Relaxed structures: P42/mbc PdSe(001) on F-43m GaAs(110)

1 cell of PdSe(001) on 6 of GaAs(110), with [010] along [001]; the film is strained by +2.9% and −3.0% in the plane and +0.4% along its normal. The learned potential PET-MAD placed the film on the substrate, for up to three pairs of terminations. DFT then relaxed up to 6 Å on each side of the interface, with the rest of the substrate held and the rest of the film rigid, and the same atoms of each slab alone.

The interface (72 As, 72 Ga, 84 Pd and 84 Se atoms), relaxed in r2SCAN+rVV10:
312
Lattice="0 11.2994 0 -11.9848 0 0 0 0 60.48" pbc="T T F"
As -7.998 1.229 6.519
As -4.003 1.229 6.519
As -0.008 1.229 6.519
As -7.998 6.878 6.519
As -4.003 6.878 6.519
As -0.008 6.878 6.519
Ga -9.995 2.421 7.188
Ga -6 2.421 7.188
Ga -2.005 2.421 7.188
Ga -9.995 8.071 7.188
Ga -6 8.071 7.188
Ga -2.005 8.071 7.188
Ga -7.991 0.015 8.672
Ga -3.996 0.015 8.672
Ga -0.001 0.015 8.672
Ga -7.991 5.665 8.672
Ga -3.996 5.665 8.672
Ga -0.001 5.665 8.672
As -9.99 4.246 8.772
As -5.995 4.246 8.772
As -2 4.246 8.772
As -9.99 9.896 8.772
As -5.995 9.896 8.772
As -2 9.896 8.772
As -7.991 1.387 10.738
As -3.996 1.387 10.738
As -0.001 1.387 10.738
As -7.991 7.037 10.738
As -3.996 7.037 10.738
As -0.001 7.037 10.738
Ga -9.987 2.811 10.77
Ga -5.992 2.811 10.77
Ga -1.998 2.811 10.77
Ga -9.987 8.46 10.77
Ga -5.992 8.46 10.77
Ga -1.998 8.46 10.77
Ga -7.99 0 12.752
Ga -3.995 0 12.752
Ga 0 0 12.752
As -9.987 4.237 12.752
As -5.992 4.237 12.752
As -1.997 4.237 12.752
Ga -7.99 5.65 12.752
Ga -3.995 5.65 12.752
Ga 0 5.65 12.752
As -9.987 9.887 12.752
As -5.992 9.887 12.752
As -1.997 9.887 12.752
As -7.99 1.412 14.749
As -3.995 1.412 14.749
As 0 1.412 14.749
Ga -9.987 2.825 14.749
Ga -5.992 2.825 14.749
Ga -1.997 2.825 14.749
As -7.99 7.062 14.749
As -3.995 7.062 14.749
As 0 7.062 14.749
Ga -9.987 8.475 14.749
Ga -5.992 8.475 14.749
Ga -1.997 8.475 14.749
Ga -7.99 0 16.746
Ga -3.995 0 16.746
Ga 0 0 16.746
As -9.987 4.237 16.746
As -5.992 4.237 16.746
As -1.997 4.237 16.746
Ga -7.99 5.65 16.746
Ga -3.995 5.65 16.746
Ga 0 5.65 16.746
As -9.987 9.887 16.746
As -5.992 9.887 16.746
As -1.997 9.887 16.746
As -7.99 1.412 18.744
As -3.995 1.412 18.744
As 0 1.412 18.744
Ga -9.987 2.825 18.744
Ga -5.992 2.825 18.744
Ga -1.997 2.825 18.744
As -7.99 7.062 18.744
As -3.995 7.062 18.744
As 0 7.062 18.744
Ga -9.987 8.475 18.744
Ga -5.992 8.475 18.744
Ga -1.997 8.475 18.744
Ga -7.99 0 20.741
Ga -3.995 0 20.741
Ga 0 0 20.741
As -9.987 4.237 20.741
As -5.992 4.237 20.741
As -1.997 4.237 20.741
Ga -7.99 5.65 20.741
Ga -3.995 5.65 20.741
Ga 0 5.65 20.741
As -9.987 9.887 20.741
As -5.992 9.887 20.741
As -1.997 9.887 20.741
As -7.99 1.412 22.739
As -3.995 1.412 22.739
As 0 1.412 22.739
Ga -9.987 2.825 22.739
Ga -5.992 2.825 22.739
Ga -1.997 2.825 22.739
As -7.99 7.062 22.739
As -3.995 7.062 22.739
As 0 7.062 22.739
Ga -9.987 8.475 22.739
Ga -5.992 8.475 22.739
Ga -1.997 8.475 22.739
Ga -7.972 0.015 24.748
As -10 4.264 24.68
As -5.955 4.271 24.696
Ga -7.982 5.628 24.712
Ga -0.037 5.644 24.717
As -9.978 9.925 24.677
As -5.991 9.891 24.701
Ga -0.028 11.282 24.728
Ga -3.997 0.006 24.772
As -2.027 4.216 24.752
Ga -3.97 5.704 24.792
As -2.014 9.867 24.792
Ga -9.996 2.82 26.621
Ga -9.899 8.485 26.619
As -0.021 1.432 26.692
As -7.947 1.48 26.713
Ga -5.967 2.9 26.695
As -7.996 6.992 26.726
As -11.951 7.179 26.665
Ga -6.036 8.458 26.66
As -4.059 1.346 26.837
Ga -2.062 2.771 26.752
As -4 7.087 26.866
Ga -2.012 8.52 26.885
Ga -11.954 5.368 28.188
As -9.938 9.971 28.501
Ga -7.944 0.109 28.748
As -9.972 4.048 28.723
As -2.063 4.294 28.652
Ga -7.882 5.522 28.733
Ga -11.755 0.24 28.826
As -5.989 4.012 28.823
As -6.153 9.634 28.753
Ga -4.198 5.647 28.901
As -1.885 10.12 28.879
Ga -4.185 11.127 28.858
Pd -6.582 7.322 30.009
Pd -10.441 1.886 30.141
Pd -0.264 3.861 30.291
Pd -8.508 9.248 30.269
Se -8.114 1.105 31.09
Se -4.33 6.708 31.19
Se -4.413 0.339 31.347
Se -2.059 9.469 31.315
Se -10.607 8.661 31.389
Se -2.247 3.001 31.55
Pd -4.442 9.191 31.491
Pd -7.93 3.527 31.617
Se -8.022 5.986 31.578
Pd -2.007 0.596 31.735
Se -5.51 3.546 31.729
Se -0.927 6.141 31.734
Se -11.577 0.579 31.868
Pd -10.477 6.309 31.9
Se -10.366 3.897 31.983
Se -6.84 9.2 32.03
Pd -1.472 7.962 33.238
Pd -5.153 1.752 33.273
Pd -4.921 5.33 33.266
Pd -7.669 11.022 33.349
Pd -1.656 4.437 33.4
Pd -10.832 10.076 33.374
Pd -7.388 7.406 33.483
Pd -11.07 2.283 33.566
Se -5.504 3.578 34.887
Se -1.123 6.22 34.972
Se -7.098 9.286 35.037
Se -4.48 0.323 35.121
Se -11.537 0.443 35.068
Pd -10.635 6.201 35.147
Se -2.175 9.405 35.085
Pd -2.024 0.525 35.165
Pd -7.964 3.561 35.203
Se -8.186 5.963 35.197
Pd -4.624 9.207 35.203
Se -8.032 1.154 35.323
Se -2.043 2.963 35.332
Se -10.408 3.781 35.28
Se -4.615 6.777 35.301
Se -10.61 8.611 35.327
Pd -9.89 0.669 36.881
Pd -6.119 0.83 36.88
Pd -0.126 3.289 36.881
Pd -3.898 3.447 36.881
Pd -2.768 6.321 36.88
Pd -6.54 6.479 36.881
Pd -0.548 8.938 36.88
Pd -8.761 9.096 36.88
Se -8.025 1.168 38.435
Se -2.033 2.949 38.435
Se -4.634 6.818 38.436
Se -10.627 8.599 38.436
Se -4.464 0.357 38.612
Pd -2.002 0.528 38.603
Pd -7.995 3.589 38.604
Se -10.457 3.761 38.612
Se -8.195 6.006 38.612
Pd -10.657 6.178 38.605
Pd -4.666 9.239 38.604
Se -2.204 9.411 38.611
Se -11.514 0.492 38.789
Se -5.521 3.625 38.789
Se -1.146 6.143 38.789
Se -7.139 9.275 38.789
Pd -5.058 1.843 40.407
Pd -11.052 2.275 40.407
Pd -1.742 4.397 40.407
Pd -4.926 5.369 40.406
Pd -7.6 7.492 40.407
Pd -1.608 7.926 40.407
Pd -10.92 10.047 40.407
Pd -7.732 11.021 40.407
Se -11.514 0.492 42.026
Se -5.522 3.625 42.026
Se -1.145 6.143 42.025
Se -7.138 9.276 42.025
Se -4.464 0.357 42.201
Pd -2.002 0.528 42.211
Pd -7.995 3.589 42.21
Se -10.457 3.761 42.201
Se -8.196 6.006 42.202
Pd -10.657 6.178 42.209
Pd -4.665 9.239 42.209
Se -2.204 9.411 42.201
Se -8.025 1.168 42.378
Se -2.033 2.949 42.378
Se -4.634 6.818 42.377
Se -10.627 8.598 42.377
Pd -9.89 0.669 43.934
Pd -6.119 0.83 43.932
Pd -0.126 3.289 43.933
Pd -3.898 3.447 43.933
Pd -2.768 6.321 43.933
Pd -6.54 6.479 43.933
Pd -0.548 8.938 43.932
Pd -8.761 9.096 43.933
Se -8.025 1.168 45.487
Se -2.033 2.949 45.487
Se -4.634 6.818 45.488
Se -10.627 8.599 45.488
Se -4.464 0.357 45.664
Pd -2.002 0.528 45.655
Pd -7.995 3.589 45.656
Se -10.457 3.761 45.664
Se -8.195 6.006 45.664
Pd -10.657 6.178 45.657
Pd -4.666 9.239 45.657
Se -2.204 9.411 45.664
Se -11.514 0.492 45.841
Se -5.521 3.625 45.841
Se -1.146 6.143 45.841
Se -7.139 9.275 45.841
Pd -5.058 1.843 47.459
Pd -11.052 2.275 47.459
Pd -1.742 4.397 47.459
Pd -4.926 5.369 47.459
Pd -7.6 7.492 47.459
Pd -1.608 7.926 47.459
Pd -10.92 10.047 47.459
Pd -7.732 11.021 47.459
Se -5.578 3.624 49.019
Se -1.095 6.146 49.023
Se -11.52 0.492 49.06
Se -7.132 9.275 49.064
Se -8.184 6.004 49.248
Se -4.461 0.372 49.299
Pd -1.997 0.516 49.28
Pd -8.013 3.572 49.29
Se -10.473 3.76 49.26
Pd -10.646 6.192 49.296
Pd -4.672 9.245 49.28
Se -2.206 9.392 49.303
Se -2.051 2.948 49.377
Se -4.617 6.816 49.378
Se -7.991 1.143 49.464
Se -10.657 8.624 49.464
Pd -9.901 0.64 50.948
Pd -4.006 3.418 50.86
Pd -2.668 6.328 50.863
Pd -6.513 6.433 50.949
Pd -0.163 3.312 50.959
Pd -8.746 9.101 50.958
Pd -6.095 0.785 51.096
Pd -0.567 8.983 51.099
Se -2.171 2.897 52.418
Se -4.51 6.796 52.429
Pd -8.002 3.454 52.518
Pd -10.669 6.265 52.497
Pd -1.982 0.45 52.571
Se -8.101 1.03 52.593
Se -10.546 8.685 52.592
Pd -4.69 9.244 52.593
Se -10.444 3.812 52.722
Se -8.223 5.905 52.692
Se -11.475 0.215 52.806
Se -5.58 3.279 52.755
Se -1.101 6.437 52.765
Se -7.176 9.481 52.836
Se -4.453 0.338 52.926
Se -2.216 9.357 52.938
Pd -0.129 2.356 53.628
Pd -6.552 7.329 53.641
Pd -1.992 4.603 54.012
Pd -4.676 5.089 54.026

The strained slab of P42/mbc PdSe(001) alone (84 Pd and 84 Se atoms), relaxed in r2SCAN+rVV10:
168
Lattice="0 11.2994 0 -11.9848 0 0 0 0 38.4" pbc="T T F"
Se -7.692 5.933 7.643
Pd -9.519 2.13 7.874
Se -7.273 1.133 8.07
Pd -7.181 3.581 8.149
Se -1.772 3.058 8.247
Se -10.535 8.644 8.169
Pd -9.022 10.564 8.157
Se -4.11 0.401 8.261
Se -1.978 9.552 8.265
Se -4.726 3.665 8.436
Pd -11.523 4.009 8.358
Se -0.424 6.276 8.502
Se -6.93 9.276 8.494
Se -11.237 0.498 8.562
Pd -1.726 0.655 8.587
Pd -9.93 6.339 8.678
Se -3.536 6.91 8.7
Pd -5.89 7.077 8.658
Pd -4.357 9.352 8.832
Se -9.268 4.007 9.326
Pd -4.86 1.823 10.09
Pd -1.404 8.012 10.109
Pd -1.61 4.526 10.204
Pd -7.982 7.712 10.174
Pd -10.999 9.942 10.201
Pd -7.229 11.137 10.23
Pd -10.964 2.194 10.285
Pd -4.513 5.298 10.277
Se -5.491 3.575 11.75
Se -7.131 9.284 11.835
Se -11.546 0.428 11.854
Pd -2.028 0.571 11.919
Se -1.114 6.232 11.851
Pd -4.665 9.211 11.929
Se -2.205 9.437 11.936
Se -4.489 0.352 11.969
Se -8.217 6.079 11.986
Se -2.047 3.014 12.143
Pd -7.941 3.624 12.059
Se -10.445 3.727 12.11
Pd -10.66 6.159 12.13
Se -8 1.196 12.163
Se -4.638 6.798 12.194
Se -10.655 8.572 12.204
Pd -9.914 0.685 13.724
Pd -6.143 0.846 13.723
Pd -0.15 3.305 13.723
Pd -3.922 3.464 13.723
Pd -2.792 6.337 13.723
Pd -6.564 6.495 13.723
Pd -0.572 8.954 13.722
Pd -8.785 9.112 13.723
Se -8.049 1.185 15.277
Se -2.057 2.965 15.278
Se -4.658 6.834 15.278
Se -10.65 8.615 15.278
Pd -2.026 0.544 15.445
Pd -8.019 3.605 15.446
Pd -10.681 6.194 15.447
Pd -4.69 9.255 15.447
Se -4.488 0.373 15.454
Se -10.481 3.777 15.454
Se -8.219 6.022 15.454
Se -2.227 9.427 15.454
Se -11.538 0.508 15.631
Se -5.545 3.641 15.631
Se -1.17 6.159 15.631
Se -7.163 9.291 15.631
Pd -5.082 1.859 17.249
Pd -11.076 2.291 17.249
Pd -1.766 4.413 17.249
Pd -4.95 5.385 17.249
Pd -7.624 7.508 17.249
Pd -1.632 7.942 17.249
Pd -10.944 10.063 17.249
Pd -7.756 11.037 17.249
Se -11.538 0.508 18.868
Se -5.546 3.641 18.868
Se -1.169 6.159 18.867
Se -7.162 9.292 18.867
Se -4.488 0.373 19.044
Se -10.481 3.777 19.044
Se -8.22 6.022 19.044
Se -2.228 9.427 19.044
Pd -2.026 0.545 19.053
Pd -8.019 3.605 19.053
Pd -10.681 6.194 19.052
Pd -4.689 9.255 19.051
Se -8.049 1.185 19.22
Se -2.057 2.965 19.22
Se -4.658 6.834 19.22
Se -10.651 8.615 19.219
Pd -9.914 0.685 20.776
Pd -6.143 0.846 20.775
Pd -0.15 3.305 20.775
Pd -3.922 3.464 20.775
Pd -2.792 6.337 20.775
Pd -6.564 6.495 20.775
Pd -0.572 8.954 20.775
Pd -8.785 9.112 20.775
Se -8.049 1.185 22.33
Se -2.057 2.965 22.33
Se -4.658 6.834 22.33
Se -10.65 8.615 22.33
Se -4.488 0.373 22.507
Pd -2.026 0.544 22.497
Pd -8.019 3.605 22.498
Se -10.481 3.777 22.507
Se -8.219 6.022 22.507
Pd -10.681 6.194 22.499
Pd -4.69 9.255 22.499
Se -2.227 9.427 22.506
Se -11.538 0.508 22.683
Se -5.545 3.641 22.683
Se -1.17 6.159 22.683
Se -7.163 9.291 22.683
Pd -5.082 1.859 24.302
Pd -11.076 2.291 24.301
Pd -1.766 4.413 24.301
Pd -4.95 5.385 24.301
Pd -7.624 7.508 24.301
Pd -1.632 7.942 24.301
Pd -10.944 10.063 24.301
Pd -7.756 11.037 24.301
Se -11.544 0.509 25.903
Se -5.602 3.64 25.862
Se -1.119 6.162 25.865
Se -7.156 9.291 25.906
Se -4.485 0.388 26.141
Pd -2.021 0.533 26.122
Pd -8.037 3.588 26.132
Se -10.497 3.776 26.102
Se -8.208 6.02 26.09
Pd -10.67 6.208 26.139
Pd -4.696 9.261 26.123
Se -2.23 9.409 26.145
Se -2.075 2.964 26.219
Se -4.641 6.832 26.22
Se -8.015 1.159 26.307
Se -10.681 8.64 26.307
Pd -4.03 3.435 27.702
Pd -2.692 6.344 27.705
Pd -9.925 0.656 27.791
Pd -0.187 3.329 27.801
Pd -6.537 6.449 27.791
Pd -8.77 9.117 27.8
Pd -6.119 0.801 27.938
Pd -0.591 9 27.941
Se -2.195 2.913 29.26
Pd -10.693 6.281 29.339
Se -4.534 6.812 29.271
Pd -2.006 0.466 29.413
Se -8.125 1.046 29.435
Pd -8.026 3.47 29.36
Se -10.57 8.701 29.435
Pd -4.714 9.26 29.436
Se -8.247 5.921 29.534
Se -11.499 0.231 29.648
Se -5.604 3.295 29.598
Se -10.468 3.828 29.564
Se -1.125 6.453 29.608
Se -7.2 9.497 29.679
Se -4.477 0.354 29.768
Se -2.24 9.374 29.78
Pd -0.153 2.372 30.47
Pd -6.576 7.345 30.483
Pd -2.016 4.619 30.855
Pd -4.7 5.105 30.869
